Relaxed structures: amorphous SiO2/HfO2 with an oxide layer of 75% Ra and 25% Sc

Each slab has the added oxide between SiO2 below and HfO2 above. Learned potentials melted, quenched and relaxed it. DFT then relaxed only its middle, for up to 12 steps.

A slab (Hf24O105Ra6Sc2Si24), relaxed in r2SCAN:
161
Lattice="10.5 0 0 0 10.5 0 0 0 30" pbc="T T F"
O 6.974 1.133 5.353
O 4.211 0.313 5.533
O 9.504 0.503 5.543
O 8.792 3.213 5.542
O 1.548 0.157 5.577
Si 8.408 1.641 5.941
O 10.424 8.464 6.07
Si 5.689 0.572 6.203
Si 2.854 0.858 6.249
O 9.564 5.928 6.191
Si 0.152 10.073 6.236
O 3.076 2.492 6.324
Si 8.686 4.574 6.488
O 7.142 5.053 6.469
O 6.045 9.573 6.697
Si 9.586 7.378 6.968
O 4.683 4.481 7.086
O 8.088 7.968 7.067
O 5.433 1.809 7.24
Si 4.251 2.934 7.386
Si 5.97 5.375 7.533
O 8.391 1.663 7.576
O 5.741 6.997 7.612
Si 6.633 8.383 7.61
O 2.651 0.529 7.859
O 0.504 2.255 7.914
O 0.215 10.229 7.872
O 9.149 4.119 7.982
Si 9.465 2.589 8.378
Si 1.196 0.878 8.493
O 10.138 7.206 8.501
O 3.826 2.789 8.925
O 6.43 4.784 8.969
O 6.766 9.087 9.052
O 9.038 10.03 9.836
O 9.392 2.376 9.99
O 1.753 6.467 10.039
Si 0.22 7.083 10.041
O 1.128 0.527 10.054
O 8.098 7.589 10.291
Si 7.76 9.167 10.256
Si 5.81 4.828 10.448
O 4.376 5.612 10.355
Si 4.051 2.589 10.518
O 3.917 8.16 10.55
Si 3.208 6.669 10.724
Si 10.424 10.113 10.685
O 0.37 8.544 10.806
O 5.45 3.336 10.897
O 4.183 1.088 11.121
O 9.822 6.095 11.09
O 2.744 3.267 11.211
O 6.983 5.494 11.402
Si 8.268 6.524 11.459
Si 9.539 2.1 11.613
O 7.181 9.623 11.695
O 9.975 0.525 11.946
O 0.288 3.002 12.206
Si 4.096 8.24 12.192
O 8.186 2.441 12.354
O 3.163 6.878 12.386
Si 1.889 2.809 12.533
Si 3.72 0.723 12.668
O 5.589 7.843 12.746
O 2.167 1.218 12.782
O 3.671 9.611 12.835
O 8.065 7.378 12.857
Si 7.021 8.706 13.035
O 5.407 4.141 13.586
O 4.637 1.39 13.783
O 2.322 3.618 13.833
Sc 6.1 5.92 13.844
Hf 7.26 3.102 14.034
O 7.832 4.982 14.089
Ra 0.024 4.988 14.494
O 7.094 9.328 14.455
Sc 4.229 3.137 14.873
O 8.717 2.706 15.319
O 5.506 6.511 15.543
O 6.156 2.73 15.745
O 2.523 9.579 15.806
Ra 0.341 1.171 16.072
O 3.043 2.037 16.266
O 0.711 6.718 16.402
Ra 5.02 10.334 16.38
O 3.751 4.458 16.542
Ra 8.25 7.69 16.541
O 9.059 4.995 16.897
O 1.19 3.863 16.951
Hf 1.707 8.38 16.996
Si 2.722 3.349 17.161
Hf 7.705 3.391 17.157
O 10.424 9.369 17.313
Hf 4.887 6.028 17.402
O 6.528 4.946 17.863
Hf 0.173 5.41 17.929
O 3.26 7.281 17.884
O 6.027 7.591 17.977
O 9.244 2.478 18.156
O 6.564 2.674 18.719
O 2.905 2.999 18.715
O 8.077 9.306 18.688
O 9.862 7.098 18.869
O 1.873 9.123 18.926
O 5.375 9.984 19.167
Hf 10.03 9.226 19.343
O 4.494 5.352 19.507
O 1.834 5.714 19.548
O 9.928 4.674 19.66
Hf 6.345 8.345 19.689
O 10.253 0.635 19.886
Hf 6.247 4.258 19.934
Hf 2.671 7.529 19.912
Hf 9.862 2.665 20.043
Ra 3.083 0.642 20.171
Ra 7.234 0.757 20.337
Hf 2.918 4.211 20.324
O 7.429 5.886 20.268
Hf 9.274 6.34 20.667
O 1.233 3.04 20.842
O 4.447 8.055 20.752
O 4.612 3.14 20.877
O 8.07 3.15 20.875
O 0.852 8.013 20.865
O 8.259 8.222 20.872
O 2.779 4.505 22.497
O 6.29 4.503 22.5
O 9.787 4.505 22.5
O 2.782 9.752 22.492
O 6.29 9.752 22.494
O 9.785 9.753 22.493
O 2.781 1.976 22.692
O 6.287 1.975 22.689
O 9.783 1.976 22.694
O 2.785 7.225 22.692
O 6.283 7.223 22.688
O 9.782 7.224 22.692
Hf 1.032 3.092 22.983
Hf 4.534 3.089 22.976
Hf 8.035 3.093 22.981
Hf 1.032 8.339 22.974
Hf 4.535 8.339 22.977
Hf 8.034 8.341 22.975
Hf 2.782 0.5 24.079
Hf 6.285 0.504 24.079
Hf 9.783 0.501 24.08
Hf 2.782 5.753 24.084
Hf 6.283 5.755 24.083
Hf 9.783 5.754 24.086
O 4.53 4.458 24.448
O 1.036 9.704 24.449
O 4.535 9.707 24.447
O 8.037 9.707 24.45
O 1.032 1.647 24.509
O 4.534 1.649 24.501
O 8.033 1.65 24.508
O 1.035 4.457 24.459
O 8.038 4.459 24.458
O 1.032 6.901 24.507
O 4.535 6.901 24.509
O 8.029 6.902 24.506

A slab (Hf24O105Ra6Sc2Si24), relaxed in r2SCAN:
161
Lattice="10.5 0 0 0 10.5 0 0 0 30" pbc="T T F"
O 3.003 5.303 5.367
O 2.218 7.992 5.4
O 0.328 6.162 5.6
O 0.389 10.054 5.637
O 3.007 0.001 5.929
O 3.948 2.685 5.92
Si 1.937 6.441 5.905
O 8.006 0.011 6.058
O 5.602 4.932 6.147
O 9.13 8.247 6.126
Si 4.059 4.326 6.213
Si 1.809 9.397 6.162
O 8.254 5.712 6.364
Si 9.46 9.825 6.421
Si 9.542 6.713 6.478
Si 3.913 1.186 6.639
O 5.473 0.71 6.795
Si 6.841 5.403 7.144
Si 6.946 0.243 7.301
O 2.064 6.485 7.53
O 3.537 4.511 7.693
O 1.465 8.93 7.725
O 9.767 10.467 7.911
O 6.519 6.773 7.967
O 10.076 6.903 8.004
O 3.166 1.264 8.085
O 7.048 4.171 8.199
O 6.835 9.361 8.171
O 7.665 1.368 8.252
Si 1.074 7.456 8.365
Si 9.141 1.09 8.927
Si 6.793 7.977 9.026
O 10.055 2.446 9.163
O 2.08 3.46 9.314
Si 3.487 4.247 9.26
O 4.897 3.438 9.543
Si 6.481 3.488 9.526
Si 2.839 0.508 9.554
O 3.8 9.721 9.681
O 1.085 7.239 9.944
O 8.156 7.865 9.861
Si 0.636 3.312 10.017
O 5.538 7.873 10.008
O 1.291 0.124 10.093
O 0.017 4.781 10.179
O 3.503 5.553 10.202
O 9.154 0.516 10.438
O 3.349 1.524 10.672
O 7.368 3.094 10.696
Si 4.513 8.809 10.835
Si 0.403 6.136 10.965
Si 0.018 10.41 11.141
Si 8.762 7.943 11.373
O 10.076 8.89 11.365
O 1.066 2.695 11.466
O 3.354 7.873 11.455
Si 3.161 6.285 11.632
O 9.505 6.523 11.681
Si 2.615 2.256 11.902
O 1.607 5.929 12.026
O 5.333 9.56 11.983
O 3.558 3.511 12.156
O 7.605 8.203 12.427
O 0.143 0.505 12.645
O 4.081 5.866 12.881
O 2.547 1.247 13.139
Ra 8.103 2.281 13.223
Si 6.426 9.164 13.198
Si 4.046 4.328 13.508
O 7.122 10.487 13.714
Si 1.205 0.723 13.906
O 5.506 3.936 13.988
O 5.812 8.243 14.346
O 2.805 4.194 14.535
O 1.456 9.951 14.835
O 9.654 4.123 14.937
Ra 7.413 6.006 14.861
O 0.741 1.841 14.998
Hf 0.997 4.49 15.465
O 7.757 2.038 15.8
Ra 3.479 7.682 15.795
O 0.898 6.382 15.957
O 8.809 7.888 16.013
Ra 5.14 2.859 16.434
Ra 7.281 9.994 16.5
Hf 1.324 0.576 16.661
O 3.306 0.841 16.727
Hf 9.075 3.012 16.809
O 4.142 5.264 16.913
O 7.85 4.661 17.105
O 0.647 3.767 17.235
Hf 10.248 7.566 17.16
O 0.989 9.185 17.414
O 4.873 9.088 17.519
O 10.058 1.061 17.58
Hf 3.998 0 18.495
O 9.855 6.112 18.593
O 5.735 0.971 18.683
O 8.395 2.873 18.695
O 6.023 6.254 18.735
O 2.376 6.478 18.703
O 1.964 0.782 18.839
Hf 4.212 5.326 18.843
O 9.15 8.672 18.871
Sc 1.042 4.878 19.033
O 5.61 3.748 19.137
Hf 7.397 4.865 19.109
Sc 0.153 10.118 19.207
O 2.824 3.759 19.346
O 3.601 9.106 19.953
Ra 6.25 8.472 20.086
O 0.401 3.396 20.22
Hf 6 2.139 20.332
Hf 2.111 2.161 20.328
Hf 9.65 7.259 20.314
Hf 2.472 7.577 20.409
O 0.713 8.646 20.422
Hf 9.164 2.381 20.467
O 4.057 1.374 20.711
O 7.912 6.261 20.659
O 0.331 0.941 20.816
O 7.63 0.91 20.805
O 7.555 3.581 20.848
O 0.723 6.082 20.834
O 3.996 6.248 20.81
O 2.335 2.148 22.498
O 5.832 2.148 22.495
O 9.333 2.15 22.495
O 2.335 7.395 22.482
O 5.839 7.399 22.481
O 9.342 7.396 22.479
O 2.338 4.866 22.681
O 5.837 4.869 22.674
O 9.337 4.868 22.679
O 2.337 10.12 22.686
O 5.835 10.122 22.689
O 9.338 10.122 22.683
Hf 0.587 0.737 22.977
Hf 4.086 0.737 22.982
Hf 7.587 0.737 22.979
Hf 0.588 5.983 22.962
Hf 4.087 5.985 22.96
Hf 7.587 5.986 22.96
Hf 2.337 3.401 24.08
Hf 5.836 3.404 24.075
Hf 9.335 3.402 24.077
Hf 2.336 8.644 24.07
Hf 5.837 8.646 24.071
Hf 9.339 8.645 24.067
O 0.587 7.347 24.437
O 4.09 7.352 24.433
O 7.589 7.353 24.433
O 0.582 2.103 24.452
O 4.088 2.106 24.455
O 7.584 2.108 24.451
O 0.587 4.546 24.495
O 4.088 4.55 24.495
O 7.584 4.552 24.494
O 0.587 9.789 24.499
O 4.083 9.793 24.504
O 7.59 9.794 24.5

A slab (Hf24O105Ra6Sc2Si24), relaxed in r2SCAN:
161
Lattice="10.5 0 0 0 10.5 0 0 0 29" pbc="T T F"
O 2.867 2.865 5.126
O 5.545 3.432 5.093
O 0.218 3.483 5.088
O 0.972 0.906 5.225
O 7.656 1.917 5.162
O 0.403 8.743 5.282
O 8.999 10.304 5.281
O 10.279 6.094 5.399
O 8.203 4.44 5.497
Si 1.363 2.436 5.615
Si 7.058 3.302 5.71
Si 9.795 4.607 5.849
O 2.228 7.192 5.811
Si 0.024 10.211 5.803
Si 7.805 0.562 6.027
Si 4.264 2.882 5.972
Si 0.621 7.326 6.022
O 6.435 10.212 6.022
O 4.045 9.175 6.272
O 4.459 1.349 6.501
Si 3.308 7.849 6.82
Si 5.028 10.358 6.805
O 4.31 6.599 7.11
O 1.403 2.57 7.237
O 4.238 3.925 7.23
O 6.815 3.069 7.281
O 0.079 10.281 7.44
O 10.083 4.404 7.46
O 8.265 0.832 7.572
O 2.075 5.135 7.642
O 0.199 7.421 7.606
Si 3.682 5.298 7.863
Si 1.043 3.939 8.036
O 2.537 8.238 8.209
O 5.268 10.115 8.384
Si 9.358 0.05 8.493
Si 7.168 3.353 8.812
O 6.831 4.949 8.781
O 8.852 9.032 8.828
Si 9.879 7.77 8.999
O 4.394 5.41 9.363
O 6.116 7.578 9.418
O 6.192 2.219 9.478
O 0.751 3.429 9.549
Si 5.71 0.68 9.603
O 8.593 3.223 9.553
Si 5.928 5.97 9.628
O 9.895 0.997 9.662
Si 2.204 8.177 9.81
O 0.564 8.387 9.906
O 9.083 6.657 9.959
Si 9.964 2.561 10.153
O 6.878 10.234 10.233
O 4.466 0.798 10.617
O 2.526 6.853 10.6
Si 6.436 8.705 10.608
O 2.653 9.477 10.695
O 6.597 5.751 11.12
Si 8.076 6.548 11.339
O 7.632 8.124 11.516
O 5.081 8.86 11.475
Si 3.93 10.032 11.517
O 10.065 2.484 11.742
Ra 3.255 4.788 12.12
O 0.759 4.739 12.31
Ra 0.538 7.456 12.504
O 8.683 6.048 12.695
O 3.739 0.032 13.005
Si 0.361 3.338 12.958
O 1.743 2.516 13.374
O 4.405 6.684 13.937
Sc 3.296 1.546 14.226
O 9.86 3.346 14.222
Ra 6.501 5 14.367
O 2.003 5.756 14.519
O 4.846 2.697 14.638
O 2.321 8.335 14.635
O 10.24 8.854 14.679
Si 3.091 6.842 14.863
Ra 9.448 1.024 15.342
Ra 10.047 5.688 15.474
Ra 5.419 8.922 15.454
Si 1.057 8.833 15.589
O 3.748 0.645 15.956
O 1.283 10.312 16.233
O 7.25 6.907 16.315
O 7.028 0.54 16.434
Sc 5.496 1.936 16.43
O 7.088 3.419 16.373
O 3.571 7.002 16.389
O 0.92 7.751 16.804
Hf 2.604 0.394 17.668
O 8.996 1.807 18.038
O 1.308 2.055 17.985
O 3.861 2.214 17.979
O 1.179 5.208 18.002
O 9.039 5.365 17.978
Hf 2.38 7.023 18.068
O 5.222 10.403 18.058
Hf 7.854 3.621 18.168
O 3.671 5.294 18.21
Hf 7.608 6.942 18.197
O 8.436 8.925 18.243
O 3.084 8.966 18.202
Hf 7.384 0.264 18.47
Hf 2.413 3.671 18.595
O 6.511 2.22 18.724
O 6.626 5.093 18.884
O 5.846 7.508 19.022
O 0.76 10.401 19.17
Hf 10.359 1.776 19.548
O 0.789 7.281 19.507
Hf 10.301 5.394 19.614
Hf 10.023 8.896 19.623
Hf 4.671 9.087 19.58
Hf 4.889 1.665 19.713
Hf 4.899 5.629 19.669
O 0.997 3.617 20.009
O 8.944 3.643 20.029
O 8.894 0.225 20.108
O 3.439 0.279 20.076
O 3.89 3.64 20.129
O 8.819 7.041 20.073
O 3.561 7.186 20.075
O 6.177 0.026 20.179
O 4.769 1.912 21.745
O 10.019 1.913 21.747
O 4.771 5.414 21.748
O 10.021 5.413 21.748
O 4.771 8.912 21.748
O 10.021 8.912 21.747
O 2.242 1.911 21.942
O 7.492 1.91 21.941
O 2.241 5.409 21.942
O 7.493 5.409 21.943
O 2.243 8.908 21.943
O 7.492 8.91 21.943
Hf 3.355 0.16 22.23
Hf 8.606 0.16 22.23
Hf 3.356 3.659 22.23
Hf 8.607 3.659 22.231
Hf 3.357 7.159 22.232
Hf 8.606 7.161 22.231
Hf 0.77 1.908 23.331
Hf 6.019 1.908 23.331
Hf 0.77 5.408 23.333
Hf 6.021 5.408 23.332
Hf 0.771 8.907 23.332
Hf 6.02 8.908 23.331
O 4.724 0.163 23.703
O 9.974 0.162 23.704
O 4.725 3.662 23.703
O 9.974 3.662 23.705
O 4.723 7.162 23.706
O 9.974 7.163 23.707
O 1.916 0.158 23.753
O 7.166 0.158 23.753
O 1.916 3.658 23.756
O 7.166 3.658 23.755
O 1.915 7.156 23.755
O 7.165 7.157 23.755

A slab (Hf24O105Ra6Sc2Si24), relaxed in r2SCAN:
161
Lattice="10.5 0 0 0 10.5 0 0 0 30" pbc="T T F"
O 1.528 5.65 5.412
O 10.086 7.745 5.511
O 2.357 2.89 5.613
O 7.409 8.107 5.599
O 4.692 8.739 5.552
O 2.846 0.21 5.66
O 0.362 1.265 5.687
O 3.949 4.829 6.037
O 2.122 8.178 6.031
Si 0.961 7.053 6.093
O 8.904 10.155 6.081
Si 1.901 1.433 6.175
Si 2.369 4.428 6.166
Si 8.849 8.543 6.232
O 8.444 2.309 6.312
O 6.804 4.389 6.325
Si 3.306 9.261 6.259
Si 5.981 8.136 6.363
Si 9.491 1.085 6.532
Si 5.364 5.053 6.806
O 5.612 6.641 6.846
Si 8.04 3.655 7.136
O 9.398 4.539 7.387
O 1.598 4.3 7.622
O 0.579 6.617 7.61
O 6.166 9.104 7.67
O 1.927 1.31 7.808
O 8.875 8.168 7.806
O 3.611 9.394 7.858
O 9.86 1.13 8.12
Si 0.256 5.11 8.126
O 5.057 4.369 8.237
O 7.438 3.297 8.613
Si 4.966 9.235 8.749
Si 0.757 1.27 8.924
Si 6.064 3.759 9.36
Si 8.778 8.293 9.4
O 5.121 0.003 9.699
O 10.494 5.143 9.704
O 4.806 7.867 9.65
O 0.938 10.38 9.73
O 0.953 2.474 9.944
O 7.722 7.152 9.861
O 10.259 8.038 10.032
O 8.263 9.72 9.978
O 5.225 2.62 10.092
O 6.538 4.843 10.482
O 2.413 8.34 10.512
Si 0.96 9.005 10.546
Si 5.265 1.166 10.845
Si 3.806 7.637 10.914
Si 7.363 6.11 11.036
O 6.858 1.1 11.28
Si 10.223 5.17 11.298
O 3.464 6.101 11.298
Si 7.837 10.348 11.418
Si 1.093 2.799 11.526
O 8.789 5.747 11.715
O 2.349 3.788 11.822
O 10.257 3.656 11.868
O 4.303 1.089 12.074
O 0.898 6.002 12.06
O 0.691 9.34 12.109
O 9.113 0.424 12.223
O 4.528 8.365 12.198
Si 2.405 5.373 12.348
O 6.467 6.668 12.254
O 7.126 9.181 12.282
O 1.09 1.441 12.38
Si 0.101 0.209 12.807
Si 6.028 8.117 12.864
Ra 5.034 3.72 13.61
O 2.887 5.426 13.837
Ra 3.16 10.038 14.12
O 0.282 10.403 14.327
O 5.988 8.254 14.432
Ra 10.082 7.533 14.741
O 4.413 1.614 15.018
O 5.065 5.687 15.395
Ra 6.943 0.608 15.564
O 8.084 6.215 15.696
O 2.018 7.463 15.7
O 9.044 2.045 15.823
Sc 10.406 0.79 16.211
Hf 3.323 6.111 16.197
Hf 6.399 6.969 16.2
O 1.981 0.97 16.326
O 9.33 9.52 16.356
O 2.609 4.015 16.495
Hf 3.58 2.115 16.729
O 6.889 8.773 17.018
O 5.485 2.984 17.114
O 4.46 7.822 17.104
Ra 8.698 4.088 17.422
Ra 1.846 9.143 17.889
O 4.124 0.313 18.123
O 0.407 5.621 18.144
O 6.545 5.734 18.153
O 7.034 0.349 18.334
O 10.203 0.337 18.285
O 3.511 5.577 18.287
Hf 8.672 9.423 18.281
Hf 1.79 4.223 18.445
Hf 5.527 9.205 18.492
O 0.522 2.804 18.696
Sc 5.135 4.065 18.683
O 3.31 2.842 18.815
O 9.931 8.05 18.897
O 7.274 8.369 19.439
O 8.638 2.551 19.823
O 4.923 7.826 19.839
Hf 10.371 1.385 19.938
Hf 0.107 6.546 19.907
Hf 3.787 1.236 19.97
O 5.499 2.539 20.014
Hf 6.891 6.544 19.977
O 1.857 7.662 20.047
Hf 7.125 1.354 20.062
Hf 3.469 6.563 20.084
O 1.856 0.52 20.308
O 8.732 5.682 20.34
O 1.814 5.061 20.409
O 5.322 10.438 20.449
O 8.797 0.001 20.462
O 5.253 5.287 20.493
O 0.041 1.194 22.119
O 3.542 1.192 22.121
O 7.044 1.195 22.12
O 0.044 6.442 22.119
O 3.542 6.443 22.116
O 7.042 6.445 22.118
O 0.046 3.916 22.315
O 3.544 3.916 22.316
O 7.044 3.917 22.314
O 0.048 9.167 22.317
O 3.545 9.166 22.317
O 7.044 9.168 22.315
Hf 1.795 5.031 22.603
Hf 5.294 5.031 22.602
Hf 8.795 5.031 22.601
Hf 1.797 10.281 22.606
Hf 5.295 10.281 22.605
Hf 8.796 10.281 22.603
Hf 0.045 2.444 23.704
Hf 3.545 2.446 23.705
Hf 7.045 2.446 23.704
Hf 0.046 7.694 23.703
Hf 3.544 7.693 23.703
Hf 7.043 7.695 23.703
O 8.795 1.149 24.076
O 1.792 1.153 24.076
O 5.294 1.153 24.076
O 1.795 3.594 24.133
O 5.295 3.593 24.13
O 8.795 3.59 24.126
O 1.797 6.402 24.073
O 5.293 6.402 24.073
O 8.793 6.399 24.073
O 1.795 8.843 24.135
O 5.294 8.842 24.131
O 8.795 8.839 24.127

A slab (Hf24O105Ra6Sc2Si24), relaxed in r2SCAN:
161
Lattice="10.5 0 0 0 10.5 0 0 0 30" pbc="T T F"
O 2.196 9.582 5.325
O 3.457 1.497 5.464
O 4.907 9.695 5.483
O 2.229 6.995 5.61
O 3.56 4.339 5.707
O 10.252 8.343 5.84
Si 3.481 10.419 5.895
Si 1.383 8.343 6.044
O 7.583 8.795 6.095
Si 3.714 2.834 6.394
Si 2.72 5.62 6.374
O 10.402 2.577 6.605
Si 6.082 9.27 6.56
O 9.355 0.16 6.68
O 1.267 4.969 6.694
Si 9.071 9.065 6.751
O 5.261 2.635 6.914
O 6.335 0.138 7.375
Si 0.986 3.529 7.368
O 5.471 8.047 7.423
Si 9.438 1.567 7.461
O 2.467 2.821 7.491
O 3.37 10.364 7.535
O 7.912 2.169 7.613
O 3.667 6.087 7.62
O 1.453 8.596 7.65
Si 6.341 1.71 7.73
O 9.073 8.654 8.339
Si 4.519 7.212 8.432
Si 2.511 9.425 8.553
O 0.241 3.894 8.742
O 10.253 1.353 8.855
O 9.43 6.233 9.08
O 3.45 8.221 9.143
O 5.814 1.774 9.251
O 5.301 6.305 9.488
O 1.88 10.494 9.535
Si 8.867 7.671 9.593
Si 10.112 4.924 9.816
O 7.316 7.75 10.023
Si 0.689 0.922 10.084
O 8.902 4.112 10.549
Si 6.169 6.858 10.748
Si 5.577 1.861 10.829
O 1.409 2.092 10.933
O 0.786 5.33 10.881
O 9.636 8.061 10.959
O 10.297 0.102 11.165
O 4.042 2.284 11.167
O 6.544 3.052 11.334
O 1.655 8.654 11.253
O 5.866 0.425 11.534
O 6.934 5.643 11.495
Si 7.638 4.19 11.56
O 5.168 7.592 11.729
Si 0.19 9.069 11.685
Si 2.642 2.359 11.962
Sc 3.273 8.011 12.078
Si 1.449 5.189 12.377
O 2.365 3.844 12.526
O 2.41 6.392 12.854
Si 6.423 0.167 13.076
O 8.191 4.108 13.065
O 7.694 1.13 13.238
O 2.678 1.306 13.23
O 10.393 9.192 13.249
O 0.179 5.103 13.405
Sc 9.536 0.688 13.653
O 6.68 9.213 13.669
O 3.413 9.267 13.656
O 5.175 0.822 14.01
Si 9.539 4.024 13.972
Si 3.646 0.294 14.088
O 10.204 2.579 14.065
Ra 8.595 7.514 14.271
O 9.072 4.741 15.339
O 9.181 10.316 15.273
O 3.319 0.273 15.732
Ra 3.66 7.368 15.741
Ra 6.781 4.106 16.468
Ra 6.988 10.281 16.454
Ra 0.727 4.496 16.706
Ra 0.596 9.689 16.661
Si 3.463 1.278 17.047
O 8.82 7.836 16.959
O 4.92 1.982 17.093
O 2.055 2.072 17.128
O 8.502 2.176 17.206
O 5.562 6.623 17.203
O 1.596 7.05 17.17
O 3.436 0.524 18.534
Hf 8.77 7.471 18.842
O 10.486 0.748 18.889
O 3.437 5.844 18.891
O 3.571 8.364 18.898
O 6.888 8.577 18.911
O 6.96 0.775 18.982
O 0.123 3.265 18.975
O 6.786 3.302 18.985
O 0.104 8.572 19.011
Hf 8.739 1.987 19.07
Hf 5.299 7.085 19.094
O 3.474 3.066 19.186
O 10.246 5.991 19.191
Hf 1.774 7.122 19.177
Hf 1.701 1.918 19.285
Hf 5.248 1.941 19.297
O 7.416 6.005 19.342
Hf 0.103 4.529 20.544
Hf 3.484 4.597 20.497
Hf 3.508 9.67 20.462
Hf 6.976 9.837 20.494
Hf 10.465 9.883 20.517
O 1.832 0.438 20.639
O 5.111 0.458 20.649
Hf 6.877 4.528 20.554
O 5.218 5.701 20.643
O 8.739 0.504 20.695
O 1.758 5.698 20.731
O 8.741 3.511 20.857
O 1.811 8.415 20.943
O 8.732 8.448 20.88
O 1.679 3.172 20.988
O 5.264 3.179 21.008
O 5.239 8.439 20.958
O 3.49 4.363 22.64
O 6.992 4.365 22.639
O 10.491 4.365 22.638
O 3.487 9.612 22.62
O 6.989 9.612 22.622
O 10.491 9.613 22.62
O 3.495 1.839 22.829
O 6.994 1.841 22.83
O 10.492 1.842 22.829
O 3.492 7.087 22.823
O 6.992 7.086 22.822
O 10.491 7.086 22.821
Hf 1.744 2.955 23.125
Hf 5.243 2.955 23.126
Hf 8.742 2.957 23.125
Hf 1.742 8.204 23.105
Hf 5.242 8.203 23.105
Hf 8.742 8.202 23.105
Hf 3.493 0.365 24.208
Hf 6.994 0.367 24.209
Hf 10.493 0.367 24.208
Hf 3.491 5.624 24.219
Hf 6.991 5.623 24.219
Hf 10.492 5.623 24.218
O 1.743 1.517 24.645
O 5.245 1.516 24.647
O 8.743 1.515 24.647
O 1.74 4.331 24.594
O 5.242 4.332 24.593
O 8.74 4.331 24.594
O 1.741 6.773 24.638
O 5.242 6.773 24.64
O 8.741 6.772 24.64
O 1.743 9.578 24.573
O 5.24 9.578 24.572
O 8.745 9.576 24.573

A slab (Hf24O105Ra6Sc2Si24), relaxed in r2SCAN:
161
Lattice="10.5 0 0 0 10.5 0 0 0 30" pbc="T T F"
O 2.8 1.732 5.283
O 3.78 4.45 5.377
O 2.109 9.531 5.516
O 5.702 6.305 5.632
O 2.849 6.98 5.709
Si 4.111 5.93 6.027
Si 3.501 2.99 6.066
O 8.087 7.658 6.102
Si 2.239 0.499 6.214
O 0.204 7.961 6.414
Si 1.842 8.138 6.357
O 8.111 5.045 6.504
Si 7.133 6.383 6.504
O 0.777 1.049 6.641
O 4.866 2.257 6.556
O 9.102 10.183 6.619
O 8.94 2.442 6.929
Si 9.228 8.556 6.871
Si 9.775 1.052 7.228
O 2.535 3.349 7.33
O 3.264 0.193 7.495
Si 8.142 3.76 7.53
O 4.159 5.885 7.651
O 6.579 3.515 7.807
O 2.259 8.384 7.926
Si 5.511 2.351 8.03
O 6.653 6.576 8.046
O 4.837 8.443 8.06
Si 3.508 9.333 8.389
Si 5.133 6.892 8.495
O 8.918 8.432 8.462
O 6.283 1.079 8.676
O 9.939 0.973 8.848
Si 2.794 3.078 8.9
O 8.663 4.085 9.04
O 4.367 2.756 9.099
Si 9.447 9.83 9.353
O 2.063 1.816 9.606
O 2.56 4.463 9.732
O 4.373 6.616 9.926
O 3.309 9.879 9.908
Si 6.999 0.938 10.147
O 0.144 9.101 10.147
O 8.141 10.308 10.122
O 1.616 6.846 10.242
Si 2.96 5.876 10.489
Si 2.681 0.712 10.626
O 7.344 2.447 10.585
Si 8.225 3.81 10.588
O 9.385 6.824 10.772
Si 0.308 7.6 10.803
O 7.392 5.129 11.054
O 6.155 0.265 11.341
O 3.845 1.372 11.551
O 1.554 0.3 11.696
O 9.363 3.568 11.716
Si 8.03 6.505 11.665
O 6.964 7.689 11.817
O 3.183 5.729 12.054
Si 5.029 0.693 12.444
O 0.587 7.917 12.39
O 8.875 9.527 12.963
Si 1.274 0.816 13.22
O 10.423 1.71 13.232
O 8.557 6.169 13.179
Sc 6.923 9.123 13.181
O 4.883 9.756 13.161
Si 9.648 3.167 13.287
O 5.631 1.821 13.403
Si 10.215 8.832 13.424
Ra 3.597 3.668 13.72
Ra 3.134 7.859 13.65
O 0.184 4.253 13.903
O 0.838 9.883 13.975
O 2.447 1.418 14.051
O 8.334 2.8 14.211
Si 8.577 6.859 14.642
O 9.907 7.868 14.707
O 7.2 7.726 14.813
Hf 6.732 1.83 15.156
O 6.821 10.308 15.202
O 2.559 5.674 15.327
Hf 0.573 5.226 15.662
O 9.045 5.751 15.697
Ra 9.958 0.71 16.014
O 5.21 2.696 16.033
O 0.643 3.519 16.531
O 4.397 7.899 16.481
Hf 6.209 8.742 16.596
O 7.775 1.863 16.935
Hf 3.356 6.237 17.163
O 1.033 6.495 17.263
O 4.999 5.185 17.369
Ra 7.714 4.856 17.728
O 7.23 7.573 17.66
Sc 4.543 3.268 17.836
O 0.793 1.071 18.077
O 6.1 10.062 18.219
Hf 1.225 2.951 18.346
O 2.779 4.433 18.283
Hf 7.341 1.044 18.71
O 3.159 1.938 18.712
O 1.672 9.09 18.813
O 8.948 10.402 18.754
O 6.219 2.831 18.973
O 9.863 3.275 19.056
O 2.924 6.815 19.115
Hf 0.845 7.227 19.174
O 9.62 6.058 19.35
Hf 0.33 10.304 19.589
Ra 7.76 8.173 20.106
O 10.194 8.511 20.221
Ra 4.008 8.982 20.197
O 1.555 3.552 20.431
Hf 3.072 5.203 20.419
Hf 9.988 4.541 20.533
Hf 3.039 2.025 20.659
O 4.386 3.614 20.68
O 7.612 1.479 20.767
O 7.943 4.471 20.755
O 1.346 0.83 21.005
Hf 6.459 3.141 20.968
O 1.174 6.033 20.961
O 4.627 0.961 21.129
O 4.548 6.295 21.134
O 2.854 4.697 22.707
O 6.354 4.696 22.709
O 9.854 4.697 22.71
O 2.855 9.945 22.707
O 6.354 9.946 22.708
O 9.853 9.947 22.707
O 2.855 1.972 22.903
O 6.355 1.973 22.905
O 9.854 1.974 22.904
O 2.855 7.223 22.905
O 6.356 7.223 22.904
O 9.856 7.225 22.901
Hf 1.103 0.861 23.189
Hf 4.605 0.86 23.192
Hf 8.103 0.862 23.192
Hf 1.104 6.111 23.192
Hf 4.604 6.111 23.192
Hf 8.105 6.11 23.192
Hf 2.855 3.446 24.291
Hf 6.354 3.448 24.293
Hf 9.855 3.446 24.293
Hf 2.855 8.697 24.292
Hf 6.356 8.695 24.292
Hf 9.855 8.696 24.29
O 1.104 2.3 24.715
O 4.604 2.3 24.716
O 8.105 2.302 24.717
O 1.108 4.741 24.665
O 4.601 4.741 24.665
O 8.101 4.742 24.667
O 8.107 7.55 24.717
O 1.103 7.55 24.717
O 4.605 7.55 24.717
O 1.103 9.991 24.663
O 4.604 9.991 24.665
O 8.103 9.991 24.665
